Relaxed structures from a DFT study of W on Al's site in GaAl7N8 (Cm)

They can include metastable forms and reference structures, such as a clean host or a free molecule. Learned potentials proposed many of the starting structures, and made any amorphous part.

A periodic cell (Al55Ga8N64W, charge +1, atomic moments summing to 1.8 μB), relaxed in r2SCAN:
128
Lattice="-10.0192 -6.2314 0.0014 10.0192 -6.2314 -0.0014 -0.0004 -6.2314 10.7936" pbc="T T T"
N -1.896 -9.351 0.004
N -1.989 -6.228 0.003
N 3.107 -6.213 0.001
Al 5.013 -6.22 0.002
N 8.069 -6.229 -0.001
N -1.929 -3.121 0.007
Al -0.014 -3.122 0
Ga 5.006 -3.129 -0.001
Al -2.503 -10.902 0.908
N 0.633 -10.867 0.923
W 2.689 -10.913 0.915
Al -7.531 -7.856 0.916
N -4.388 -7.774 0.932
Al -2.496 -7.803 0.915
N 0.605 -7.814 0.924
Al 7.524 -7.784 0.914
Al 2.486 -7.72 0.915
N 5.63 -7.741 0.932
N -4.491 -4.707 0.926
Al -2.533 -4.67 0.91
Al 2.495 -4.678 0.91
N 5.627 -4.706 0.928
N 0.599 -4.641 0.925
N 0.606 -1.595 0.925
N -1.892 -10.902 2.699
Al 0 -10.903 2.719
N -6.912 -7.783 2.7
Al -5.003 -7.795 2.707
N -1.897 -7.797 2.704
Al -0.004 -7.79 2.707
N 3.106 -7.791 2.7
Al 5.014 -7.782 2.708
N 8.122 -7.79 2.704
Al 10.015 -7.792 2.707
N -1.924 -4.67 2.697
Al -0.012 -4.671 2.703
N 3.106 -4.679 2.701
Al 5.008 -4.676 2.703
N 3.149 -10.911 2.843
Al -4.953 -4.675 2.762
Al -2.491 -12.461 3.6
N 0.592 -12.464 3.603
Al 2.479 -12.505 3.65
Al -7.505 -9.355 3.602
N -4.42 -9.351 3.599
Al -2.515 -9.349 3.596
N 0.626 -9.346 3.567
N 5.609 -9.334 3.608
Al 7.512 -9.339 3.601
N -4.377 -6.246 3.573
Al -2.482 -6.241 3.605
N 0.583 -6.23 3.599
Al 2.488 -6.225 3.597
N 5.632 -6.229 3.562
N 0.617 -3.117 3.562
Al 2.505 -9.308 3.655
N -1.908 -12.463 5.401
Al -0.006 -12.462 5.407
N 3.057 -12.47 5.417
Ga 5.01 -12.468 5.41
N -6.916 -9.348 5.4
Al -5.007 -9.348 5.399
N -1.962 -9.348 5.397
Ga -0.014 -9.348 5.407
N 3.111 -9.342 5.42
Al 5.018 -9.343 5.411
N 8.062 -9.348 5.397
Ga 10.012 -9.348 5.4
N -1.904 -6.232 5.402
Al 0 -6.23 5.403
N 3.048 -6.232 5.394
Ga 5.005 -6.231 5.396
Al -2.503 -14.019 6.305
N 0.611 -13.988 6.322
Al 2.502 -14.027 6.304
Al -7.515 -10.903 6.299
N -4.401 -10.873 6.321
Al -2.507 -10.908 6.303
N 0.615 -10.937 6.32
Al 2.508 -10.903 6.312
N 5.622 -10.874 6.322
Al 7.516 -10.909 6.304
N -4.395 -7.826 6.321
Al -2.503 -7.786 6.305
N 0.611 -7.757 6.322
Al 2.503 -7.791 6.304
N 5.625 -7.818 6.319
N 0.614 -4.706 6.323
N -1.901 -14.019 8.1
Al -0.007 -14.015 8.096
N 3.113 -14.012 8.087
N -6.91 -10.903 8.105
Al -5.005 -10.905 8.094
N -1.899 -10.909 8.096
Al -0.001 -10.907 8.096
N 3.108 -10.903 8.101
Al 5.009 -10.904 8.101
N 8.119 -10.91 8.098
Al 10.012 -10.907 8.094
Al -5.006 -7.783 8.092
N -1.901 -7.785 8.1
Al -0.007 -7.791 8.097
N 3.113 -7.809 8.086
Al 5.014 -7.801 8.091
Al 2.478 -15.556 8.93
Al -7.513 -12.491 8.935
N -4.381 -9.347 8.945
Al -2.489 -15.581 8.994
N 0.591 -15.577 8.99
N -4.412 -12.466 8.98
Al -2.51 -12.464 8.98
N 0.617 -12.463 8.962
Al 2.516 -12.458 8.994
N 5.602 -12.464 8.998
Al 7.506 -12.462 8.989
Al 2.491 -9.355 8.99
Al -2.484 -9.348 8.985
N 0.584 -9.348 8.997
N 5.635 -9.348 8.961
N 0.625 -6.232 8.955
N 3.076 -15.468 10.729
N -6.876 -12.582 10.733
Al 0 -15.563 10.784
Ga 5.056 -15.525 10.765
Al -4.951 -12.513 10.768
Ga -0.027 -12.454 10.791
N 3.052 -9.37 10.789
Ga -0.007 -6.245 10.784

A periodic cell (Al55Ga8N64W, charge -1), relaxed in r2SCAN:
128
Lattice="-10.0192 -6.2314 0.0014 10.0192 -6.2314 -0.0014 -0.0004 -6.2314 10.7936" pbc="T T T"
Ga 0.059 -12.422 0.016
N -1.865 -9.352 -0.001
Ga 4.94 -9.358 0.005
Al 0.072 -9.349 -0.001
N 3.109 -6.19 0.003
Al 5.015 -6.239 0.005
N 8.092 -6.232 -0.001
N -1.905 -3.123 0.003
Al -0.005 -3.111 0
Ga 5.012 -3.121 0.003
Al -2.476 -10.903 0.902
W 3.026 -10.893 0.9
N 0.72 -10.847 0.912
Al -7.533 -7.831 0.907
N -4.363 -7.779 0.927
Al -2.477 -7.802 0.905
N 0.588 -7.786 0.934
N 5.635 -7.761 0.919
Al 7.523 -7.792 0.901
Al 2.469 -7.714 0.905
Al -2.516 -4.675 0.912
Al 2.504 -4.669 0.908
N 5.644 -4.712 0.92
N 0.611 -4.632 0.925
N 0.604 -1.596 0.927
N -4.383 -4.76 0.956
N -1.866 -10.901 2.695
Al 0.063 -10.897 2.667
Al 5.028 -10.902 2.741
N -6.904 -7.788 2.702
Al -4.996 -7.783 2.694
N -1.893 -7.796 2.707
Al -0.003 -7.786 2.707
N 3.105 -7.784 2.699
Al 5.013 -7.803 2.686
N 8.127 -7.793 2.699
Al 10.019 -7.789 2.699
N -1.893 -4.67 2.706
Al 0.003 -4.669 2.702
N 3.117 -4.678 2.7
Al 5.022 -4.679 2.694
N 3.164 -10.917 2.945
Al -2.478 -12.458 3.587
N 0.583 -12.469 3.602
Al 2.475 -12.488 3.63
Al -7.494 -9.351 3.597
N -4.413 -9.353 3.597
Al -2.504 -9.355 3.589
N 0.619 -9.335 3.57
Al 2.504 -9.327 3.636
N 5.624 -9.332 3.612
Al 7.512 -9.342 3.592
N -4.365 -6.248 3.577
Al -2.483 -6.237 3.599
N 0.593 -6.226 3.601
Al 2.497 -6.228 3.594
N 5.639 -6.235 3.553
N 0.628 -3.114 3.56
N -1.91 -12.46 5.399
Al -0.006 -12.457 5.394
N 3.05 -12.476 5.417
N -1.965 -9.35 5.397
N -6.913 -9.35 5.398
Al -5.002 -9.348 5.399
Ga -0.013 -9.348 5.397
N 3.106 -9.332 5.423
Al 5.01 -9.348 5.399
N 8.063 -9.348 5.395
Ga -5.018 -6.237 5.397
N -1.901 -6.234 5.404
Al 0.002 -6.231 5.399
N 3.053 -6.232 5.392
Ga 5.011 -6.234 5.39
Ga -0.005 -3.116 5.393
Al -2.508 -14.017 6.3
N 0.605 -13.984 6.311
Al 2.499 -14.024 6.295
Al -7.514 -10.905 6.299
N -4.407 -10.874 6.327
Al -2.513 -10.909 6.307
N 0.615 -10.936 6.318
Al 2.512 -10.902 6.304
N 5.62 -10.875 6.321
Al 7.512 -10.91 6.301
N -4.398 -7.825 6.327
Al -2.509 -7.788 6.305
N 0.606 -7.757 6.322
Al 2.5 -7.791 6.302
N 5.623 -7.824 6.318
N 0.612 -4.706 6.314
N -1.903 -14.013 8.09
Al -0.011 -14.011 8.088
N 3.108 -14.004 8.061
Al 5.006 -14.029 8.107
N -6.921 -10.903 8.097
Al -5.017 -10.904 8.121
N -1.891 -10.906 8.094
Al 0.006 -10.904 8.097
N 3.113 -10.9 8.097
Al 5.014 -10.905 8.103
N 8.111 -10.915 8.092
N -1.904 -7.793 8.098
Al -0.009 -7.79 8.102
N 3.113 -7.808 8.073
Al 5.013 -7.796 8.098
Al -0.01 -4.678 8.091
Al 2.455 -15.546 8.927
N 0.614 -6.233 8.941
Al -2.471 -15.578 9
N 0.564 -15.573 8.955
Al -7.519 -12.49 8.96
N -4.397 -12.469 8.973
Al -2.51 -12.459 8.983
N 0.627 -12.461 8.953
Al 2.527 -12.461 8.994
N 5.606 -12.466 8.997
Al 7.515 -12.469 8.999
N -4.384 -9.351 8.962
Al -2.5 -9.353 9
N 0.595 -9.347 8.994
Al 2.503 -9.348 8.992
N 5.646 -9.35 8.959
N 3.002 -15.338 10.652
N -6.859 -12.676 10.684
Al -4.989 -12.495 10.772
N -1.961 -12.46 10.786
Ga -0.016 -12.447 10.787
N 3.057 -9.372 10.791

A periodic cell (Al55Ga8N64W, charge -3), relaxed in r2SCAN:
128
Lattice="-10.0192 -6.2314 0.0014 10.0192 -6.2314 -0.0014 -0.0004 -6.2314 10.7936" pbc="T T T"
Al 0.311 -9.354 0.003
Ga -4.955 -9.323 0.011
Al 5.064 -6.264 0.01
Ga -9.986 -6.229 0.01
N 3.144 -6.226 0.003
Al -5.011 -6.065 0.117
Ga -4.985 -3.403 0.164
Al -2.406 -10.889 0.89
W 2.968 -10.855 0.853
Al -7.502 -7.827 0.9
Al -2.442 -7.786 0.878
N 5.659 -7.788 0.898
Al 7.533 -7.821 0.884
N -4.345 -7.745 0.913
Al 2.473 -7.738 0.929
Al -2.171 -4.685 0.915
Al 2.56 -4.683 0.9
N 5.677 -4.713 0.913
N 0.663 -4.63 0.923
N 0.639 -1.605 0.94
N 0.543 -10.937 0.966
N 0.586 -7.73 1.005
N -3.898 -4.793 1.004
Al -5.042 -4.691 2.504
Al -4.962 -10.917 2.687
N -1.907 -10.903 2.728
Al 0.017 -10.914 2.704
Al 5.024 -7.851 2.653
N -6.888 -7.781 2.699
N -1.902 -7.781 2.715
Al -0.016 -7.768 2.73
N 3.118 -7.794 2.711
N 8.138 -7.808 2.694
Al -4.977 -7.747 2.672
Al 0.11 -4.673 2.737
N 3.142 -4.684 2.703
Al 0.012 -1.571 2.7
N -1.736 -4.67 2.767
N 3.064 -10.911 2.921
Al -2.489 -12.477 3.586
N 0.566 -12.489 3.62
Al 2.466 -12.482 3.624
N 5.622 -9.373 3.58
Al 7.51 -9.376 3.566
Al -7.444 -9.338 3.597
N -4.419 -9.344 3.598
Al -2.515 -9.341 3.592
N 0.593 -9.33 3.579
Al 2.489 -9.337 3.634
N 5.633 -6.258 3.552
N -4.371 -6.216 3.559
Al -2.491 -6.204 3.575
N 0.646 -6.238 3.63
Al 2.536 -6.244 3.599
N 0.69 -3.101 3.572
Ga -4.993 -12.469 5.4
N -1.913 -12.462 5.402
Al -0.007 -12.464 5.398
N 3.057 -12.481 5.415
N -6.895 -9.354 5.404
N -1.965 -9.352 5.405
Al 5.019 -9.359 5.359
Al -4.986 -9.349 5.408
Ga -0.013 -9.35 5.403
N 3.11 -9.338 5.418
N 8.069 -9.346 5.386
Ga -5.007 -6.228 5.364
N -1.898 -6.237 5.397
Al 0.005 -6.235 5.396
N 3.071 -6.235 5.398
Ga 0.002 -3.115 5.384
Al -2.512 -14.022 6.298
N 0.62 -13.984 6.3
Al 2.517 -14.027 6.299
Al -7.505 -10.91 6.295
N -4.402 -10.876 6.349
Al -2.511 -10.91 6.322
N 0.625 -10.94 6.316
Al 2.526 -10.908 6.298
N 5.624 -10.873 6.309
Al 7.511 -10.909 6.288
N -4.392 -7.819 6.326
Al -2.506 -7.786 6.305
N 0.622 -7.759 6.318
Al 2.521 -7.797 6.301
N 5.623 -7.834 6.319
N 0.62 -4.713 6.294
Al -4.98 -14.002 8.128
N -1.909 -13.997 8.078
Al -0.022 -14.007 8.065
N 3.136 -14.033 8.069
N -6.924 -10.91 8.082
N -1.862 -10.906 8.098
Al 0.033 -10.911 8.099
N 3.145 -10.908 8.09
Al 5.047 -10.898 8.096
N 8.101 -10.923 8.077
Al -4.983 -7.82 8.126
N -1.886 -7.796 8.089
Al 0.005 -7.795 8.092
N 3.134 -7.809 8.066
Al -0.028 -4.688 8.064
Al -5.014 -10.893 8.179
N 0.514 -15.578 8.86
Al 2.42 -15.569 8.9
N 0.686 -12.473 8.924
N 0.606 -6.236 8.925
Al -2.431 -15.571 9.015
Al -7.517 -12.496 8.954
N -4.392 -12.454 9.02
Al 2.575 -12.48 8.986
N 5.612 -12.465 8.986
Al 7.515 -12.475 8.989
Al -2.508 -12.45 9.009
Al -2.476 -9.355 9.018
N -4.347 -9.341 8.984
N 0.65 -9.348 8.97
Al 2.55 -9.349 8.984
N 5.669 -9.345 8.955
N 2.387 -15.45 10.691
N -6.931 -12.663 10.672
N -1.815 -12.497 10.742
N -1.817 -15.572 10.789
Ga 0.077 -12.476 10.764
N 8.072 -12.486 10.775
N 3.093 -9.38 10.787
N -1.768 -9.32 10.767
Al 0.091 -9.326 10.775

A periodic cell (Al55Ga8N64W, charge -2, atomic moments summing to 3.7 μB), relaxed in r2SCAN:
128
Lattice="-10.0192 -6.2314 0.0014 10.0192 -6.2314 -0.0014 -0.0004 -6.2314 10.7936" pbc="T T T"
Ga -5 -9.343 0.019
N 3.124 -6.224 0.019
Al 5.038 -6.233 0.013
Ga -4.966 -3.115 0
N 3.06 -3.12 0.017
W 2.24 -10.965 0.914
Al -2.394 -10.897 0.909
N 0.136 -10.846 0.928
N -4.354 -7.763 0.946
Al -2.484 -7.782 0.914
N 0.615 -7.805 0.915
Al 2.52 -7.827 0.916
N 5.659 -7.754 0.941
Al 7.537 -7.796 0.909
Al -7.505 -7.735 0.925
N -4.339 -4.706 0.928
Al -2.465 -4.668 0.907
Al 2.528 -4.677 0.91
N 5.671 -4.705 0.923
N 0.63 -4.644 0.927
N 0.606 -1.624 0.924
Al -4.972 -10.908 2.697
Al -0.03 -10.906 2.744
Al -10.002 -7.787 2.703
N -6.877 -7.809 2.719
Al -4.989 -7.784 2.708
N -1.871 -7.8 2.709
Al 0.025 -7.806 2.698
N 3.137 -7.775 2.711
Al 5.03 -7.796 2.706
N 8.14 -7.79 2.708
Al -4.94 -4.679 2.715
N -1.867 -4.671 2.708
Al 0.031 -4.674 2.704
N 3.137 -4.682 2.706
N -1.946 -10.902 2.766
N 3.265 -10.912 2.875
Al 2.49 -12.451 3.535
Al -2.494 -12.471 3.615
N 0.57 -12.473 3.631
Al -7.475 -9.352 3.597
Al 2.524 -9.368 3.55
N -4.415 -9.344 3.612
Al -2.519 -9.341 3.612
N 0.617 -9.348 3.591
N 5.654 -9.335 3.608
Al 7.538 -9.342 3.597
N -4.329 -6.247 3.572
Al -2.452 -6.239 3.604
N 0.608 -6.235 3.6
Al 2.517 -6.236 3.59
N 5.635 -6.239 3.571
N 0.643 -3.118 3.566
N -1.906 -12.47 5.418
Al 0.002 -12.467 5.413
N 3.041 -12.478 5.387
Ga 4.99 -12.463 5.379
N -6.907 -9.354 5.402
Ga -10.011 -9.349 5.4
Al -5.002 -9.346 5.405
N -1.961 -9.341 5.413
Ga -0.005 -9.345 5.409
N 3.101 -9.336 5.397
Al 5.003 -9.349 5.386
N 8.074 -9.349 5.403
N -1.887 -6.232 5.41
Al 0.019 -6.233 5.402
N 3.055 -6.229 5.394
Ga 5.007 -6.235 5.401
Al -2.509 -14.021 6.309
N 0.616 -13.991 6.323
Al 2.511 -14.027 6.302
Al -7.503 -10.904 6.308
N -4.385 -10.874 6.318
Al -2.495 -10.908 6.31
N 0.623 -10.939 6.322
Al 2.521 -10.905 6.29
N 5.621 -10.874 6.313
Al 7.514 -10.91 6.303
N -4.4 -7.816 6.323
Al -2.509 -7.783 6.31
N 0.616 -7.758 6.322
Al 2.511 -7.794 6.303
N 5.619 -7.828 6.323
N 0.62 -4.707 6.324
Al -0.002 -17.139 8.106
Al -5.022 -14.009 8.106
N -1.89 -14.017 8.088
Al 0.009 -14.016 8.095
N 3.106 -14.038 8.086
N -6.882 -10.903 8.076
Al -4.99 -10.905 8.101
N -1.867 -10.907 8.094
Al 0.029 -10.909 8.099
N 3.111 -10.903 8.099
Al 5.006 -10.904 8.095
N 8.112 -10.908 8.095
Al -5.018 -7.803 8.105
N -1.893 -7.787 8.091
Al 0.006 -7.796 8.093
N 3.103 -7.782 8.085
N -4.344 -9.352 8.941
N 0.61 -6.247 8.927
Al -2.511 -15.569 8.983
N 0.578 -15.568 8.976
Al 2.494 -15.617 9.021
N -4.364 -12.459 8.974
Al -2.481 -12.46 8.982
N 0.643 -12.465 8.955
Al 2.546 -12.479 9.007
N 5.593 -12.467 8.986
Al 7.497 -12.469 8.986
Al -7.501 -12.427 9.031
N 0.608 -9.351 8.992
Al -2.465 -9.35 8.989
Al 2.52 -9.333 9.004
N 5.616 -9.342 8.951
N 3.176 -15.457 10.718
N -6.746 -12.621 10.703
N -1.95 -15.528 10.761
Al -0.037 -15.539 10.769
Al -4.932 -12.474 10.79
N -1.937 -12.455 10.788
Ga 0.016 -12.456 10.792
N 8.036 -12.497 10.767
N -1.882 -9.353 10.792
Al 0.022 -9.358 10.792
Ga 0.004 -6.258 10.777

A periodic cell (Al55Ga8N64W, atomic moments summing to 2.4 μB), relaxed in r2SCAN:
128
Lattice="-10.0192 -6.2314 0.0014 10.0192 -6.2314 -0.0014 -0.0004 -6.2314 10.7936" pbc="T T T"
N -1.969 -6.229 0
N 3.104 -6.211 0.003
Al 5.008 -6.228 0.004
N -1.917 -3.123 0.004
Al -0.005 -3.125 -0.001
N 3.04 -3.116 0.013
Ga 4.99 -3.117 0.007
Al -2.503 -10.901 0.907
N 0.504 -10.848 0.907
Al -7.527 -7.769 0.942
N -4.377 -7.769 0.932
Al -2.494 -7.798 0.913
N 0.608 -7.811 0.923
Al 2.503 -7.759 0.902
N 5.621 -7.755 0.928
Al 7.51 -7.797 0.91
N -4.441 -4.713 0.929
Al -2.519 -4.671 0.908
Al 2.502 -4.669 0.911
N 5.623 -4.705 0.926
N 0.605 -4.642 0.928
N 0.592 -1.605 0.921
W 2.514 -11.082 1.012
Al -5.007 -10.907 2.706
N -1.908 -10.902 2.708
Al -0.017 -10.917 2.722
N -6.88 -7.823 2.725
Al -4.994 -7.797 2.71
N -1.888 -7.8 2.705
Al 0.007 -7.795 2.704
N 3.11 -7.777 2.703
Al 5.014 -7.785 2.705
N 8.122 -7.792 2.701
Al 10.017 -7.791 2.703
N -1.909 -4.671 2.702
Al -0.003 -4.672 2.703
N 3.111 -4.684 2.703
Al -4.937 -4.667 2.751
N 3.207 -10.869 2.888
Al -2.492 -12.465 3.602
N 0.572 -12.469 3.612
Al 2.482 -12.483 3.562
Al -7.494 -9.361 3.606
N -4.409 -9.354 3.605
Al -2.514 -9.35 3.599
N 0.636 -9.354 3.56
Al 2.529 -9.302 3.649
N 5.629 -9.327 3.613
Al 7.521 -9.338 3.601
N -4.36 -6.245 3.571
Al -2.473 -6.242 3.606
N 0.588 -6.233 3.601
Al 2.495 -6.225 3.595
N 5.633 -6.231 3.564
N 0.624 -3.119 3.563
N -1.907 -12.464 5.405
Al 0.001 -12.466 5.406
N 3.044 -12.476 5.389
Ga 4.993 -12.47 5.395
N -6.914 -9.353 5.405
Ga -0.004 -9.351 5.401
N 8.068 -9.351 5.4
Al -5.007 -9.35 5.4
N -1.954 -9.348 5.398
N 3.115 -9.337 5.426
Al 5.02 -9.344 5.407
N -1.896 -6.234 5.405
Al 0.006 -6.233 5.404
N 3.05 -6.233 5.396
Ga 5.007 -6.232 5.398
Ga -0.001 -3.119 5.401
Al -2.499 -14.02 6.306
N 0.612 -13.992 6.32
Al 2.505 -14.023 6.295
Al -7.511 -10.901 6.302
N -4.394 -10.873 6.321
Al -2.502 -10.908 6.305
N 0.617 -10.938 6.319
Al 2.512 -10.912 6.298
N 5.621 -10.877 6.321
Al 7.515 -10.912 6.303
N -4.394 -7.825 6.321
Al -2.503 -7.787 6.306
N 0.615 -7.759 6.322
Al 2.507 -7.793 6.305
N 5.631 -7.82 6.32
N 0.615 -4.709 6.325
N -1.893 -14.022 8.098
Al 0.003 -14.018 8.093
N 3.108 -14.015 8.081
N -6.905 -10.899 8.092
Al -5.002 -10.904 8.097
N -1.888 -10.906 8.096
Al 0.01 -10.905 8.095
N 3.106 -10.901 8.098
Al 5.003 -10.906 8.1
N 8.115 -10.912 8.099
Al 10.014 -10.907 8.099
Al -5.014 -7.792 8.095
N -1.899 -7.786 8.1
Al -0.002 -7.79 8.099
N 3.117 -7.81 8.077
Al 5.016 -7.797 8.092
Al -7.492 -12.482 8.931
Al -2.497 -15.579 8.992
N 0.589 -15.576 8.984
Al 2.492 -15.563 8.97
N -4.389 -12.466 8.97
Al -2.495 -12.463 8.978
N 0.621 -12.464 8.959
Al 2.522 -12.462 8.994
N 5.594 -12.466 8.994
Al 7.495 -12.466 8.988
N -4.381 -9.349 8.953
Al -2.489 -9.35 8.992
N 0.59 -9.347 8.995
Al 2.498 -9.347 9.001
N 5.627 -9.349 8.961
N 0.63 -6.232 8.959
N 3.053 -15.497 10.745
N -6.821 -12.598 10.672
N -1.913 -15.574 10.791
Ga 4.991 -15.56 10.781
Al -0.017 -15.541 10.77
Al -4.939 -12.498 10.764
Ga -0.009 -12.454 10.792
N 8.045 -12.469 10.788
Ga -0.029 -6.26 10.788

A periodic cell (Al55Ga8N64W, charge +2, atomic moments summing to 0.9 μB), relaxed in r2SCAN:
128
Lattice="-10.0192 -6.2314 0.0014 10.0192 -6.2314 -0.0014 -0.0004 -6.2314 10.7936" pbc="T T T"
N -1.893 -9.353 0.004
N -1.981 -6.23 -0.001
N 8.07 -6.221 -0.001
N -1.924 -3.112 0.003
Al -2.509 -10.899 0.911
N 0.67 -10.857 0.93
W 2.631 -10.87 0.915
Al -7.532 -7.845 0.927
N -4.389 -7.771 0.931
Al -2.495 -7.8 0.915
N 0.613 -7.812 0.922
Al 7.524 -7.781 0.911
Al 2.487 -7.706 0.926
N 5.621 -7.742 0.927
N -4.453 -4.7 0.926
Al -2.501 -4.668 0.91
Al 2.499 -4.672 0.904
N 5.624 -4.704 0.925
N 0.604 -4.638 0.925
N 0.607 -1.586 0.923
N -1.886 -10.9 2.696
N -6.912 -7.794 2.702
Al -5.005 -7.797 2.708
N -1.895 -7.798 2.702
Al -0.003 -7.785 2.708
N 3.111 -7.794 2.695
Al 5.016 -7.781 2.709
N 8.117 -7.789 2.7
Al 10.009 -7.797 2.705
Al -4.925 -4.677 2.746
N -1.919 -4.67 2.701
Al -0.009 -4.672 2.703
N 3.107 -4.682 2.694
Al 5.008 -4.675 2.703
Al -0.01 -10.895 2.753
N 3.129 -10.942 2.772
Al -2.49 -12.461 3.601
N 0.589 -12.466 3.598
Al 2.471 -12.534 3.65
Al -7.503 -9.365 3.605
N -4.417 -9.35 3.598
Al -2.515 -9.347 3.598
N 0.635 -9.343 3.565
N 5.606 -9.339 3.603
Al 7.518 -9.34 3.603
N -4.376 -6.245 3.569
Al -2.474 -6.24 3.607
N 0.592 -6.229 3.595
Al 2.494 -6.223 3.6
N 5.636 -6.229 3.558
N 0.621 -3.117 3.558
Al 2.509 -9.298 3.653
N -1.902 -12.461 5.398
Al -0.003 -12.462 5.41
N 3.059 -12.464 5.408
N 3.117 -9.35 5.412
N -6.914 -9.347 5.401
Al -5.005 -9.349 5.399
N -1.954 -9.348 5.394
Ga -0.007 -9.345 5.413
Al 5.025 -9.345 5.41
N 8.064 -9.347 5.398
Ga 10.016 -9.348 5.396
Ga -5.005 -6.236 5.41
N -1.897 -6.232 5.403
Al 0.006 -6.231 5.4
N 3.055 -6.24 5.394
Ga 5.01 -6.231 5.395
Al -2.499 -14.016 6.302
N 0.617 -13.989 6.318
Al 2.507 -14.024 6.3
Al -7.51 -10.907 6.288
N -4.394 -10.873 6.318
Al -2.502 -10.908 6.301
N 0.614 -10.937 6.322
Al 2.505 -10.904 6.312
N 5.627 -10.874 6.321
Al 7.52 -10.909 6.302
N -4.39 -7.825 6.319
Al -2.497 -7.786 6.302
N 0.62 -7.755 6.322
Al 2.51 -7.794 6.307
N 5.629 -7.819 6.318
N 0.619 -4.705 6.32
N -1.897 -14.02 8.098
Al -0.005 -14.01 8.088
N 3.115 -14.012 8.09
N -6.906 -10.905 8.096
Al -5.002 -10.907 8.087
N -1.897 -10.907 8.095
Al 0.002 -10.904 8.098
N 3.112 -10.899 8.1
Al 5.012 -10.902 8.097
N 8.123 -10.91 8.099
Al -5.004 -7.783 8.088
N -1.895 -7.78 8.099
Al 0 -7.791 8.093
N 3.12 -7.801 8.099
Al 5.021 -7.796 8.091
Al -0.006 -4.676 8.088
Al 2.472 -15.564 8.894
Al -7.506 -12.478 8.936
N -4.383 -9.346 8.944
Al -2.49 -15.581 8.988
N 0.59 -15.577 8.989
N -4.409 -12.462 8.982
Al -2.503 -12.463 8.977
N 0.616 -12.463 8.96
Al 2.512 -12.453 8.986
N 5.6 -12.463 8.995
Al 7.501 -12.46 8.984
Al 2.488 -9.353 8.986
Al -2.475 -9.345 8.98
N 0.584 -9.343 9
N 5.636 -9.347 8.958
N 0.632 -6.228 8.959
N 3.046 -15.522 10.733
Al -0.013 -15.531 10.771
N -6.869 -12.508 10.781
Al -4.92 -12.496 10.775
Ga -0.02 -12.447 10.787
N 3.106 -12.45 10.788
Al 5.012 -12.448 10.788
Al -0.01 -9.353 10.793
N 3.051 -9.351 10.787
Ga 5.006 -9.356 10.787
Ga -4.914 -9.309 10.77
Ga -0.017 -6.263 10.767

A periodic cell (Al27Ga4N32W, charge -3), relaxed in r2SCAN:
64
Lattice="-5.0094 -6.2314 -5.3961 5.0094 -6.2314 5.3961 -5.0098 -6.2314 5.3975" pbc="T T T"
Al -4.983 -7.828 -2.676
Al -2.465 -3.155 -1.999
Al -2.445 -9.353 -1.754
N -4.323 -9.342 -1.811
N -4.415 -6.258 -1.786
Al -2.507 -6.263 -1.805
Ga -9.965 -12.457 0.01
N -1.894 -12.474 0.02
N -1.819 -9.336 0.028
Al -4.991 -6.296 0.021
N -1.971 -6.256 -0.004
Ga -0.033 -6.204 0.021
N -1.915 -3.128 -0.047
Al -0.018 -3.119 -0.001
Al -4.995 -12.416 0.059
Ga -5.043 -9.501 0.13
W -7.299 -10.407 0.67
Al -2.509 -4.689 0.841
N 0.489 -10.885 0.948
N -4.319 -7.767 0.943
Al -2.451 -7.812 0.942
N 0.609 -4.621 0.941
N 0.62 -1.614 0.929
N -4.156 -11.065 1.042
Al -2.33 -10.914 0.97
N 0.494 -7.69 1.052
N -1.892 -4.691 2.623
N -6.917 -14.036 2.716
Al -5.034 -14.009 2.667
N -1.872 -14.045 2.653
Al -4.95 -10.941 2.718
Al 0.037 -10.904 2.724
Al -4.979 -7.807 2.695
N -6.796 -11.023 2.81
N -1.853 -10.927 2.811
N -1.918 -7.798 2.77
Al -0.039 -7.764 2.792
Al 0.006 -4.641 2.751
N -4.557 -15.609 3.428
Al -2.636 -15.611 3.391
N -4.348 -12.52 3.609
N -4.389 -9.36 3.621
Al -2.495 -9.363 3.643
N 0.632 -9.341 3.583
N -4.36 -6.236 3.56
Al -2.464 -12.53 3.652
Al -2.473 -6.191 3.677
N 0.595 -6.199 3.651
Al 2.492 -6.198 3.669
N -2.811 -15.198 5.122
Al -4.84 -15.521 5.387
N -1.946 -9.378 5.443
Ga 0.012 -9.354 5.413
N -1.839 -6.358 5.433
N -1.888 -12.485 5.468
N 0.61 -10.973 6.297
Al -2.512 -10.925 6.329
Al -2.499 -7.803 6.33
N 0.645 -7.769 6.311
Al 2.53 -7.795 6.256
Al -2.582 -13.982 6.475
Al -0.041 -10.961 8.065
N -1.926 -10.928 8.115
N -1.85 -13.912 8.209
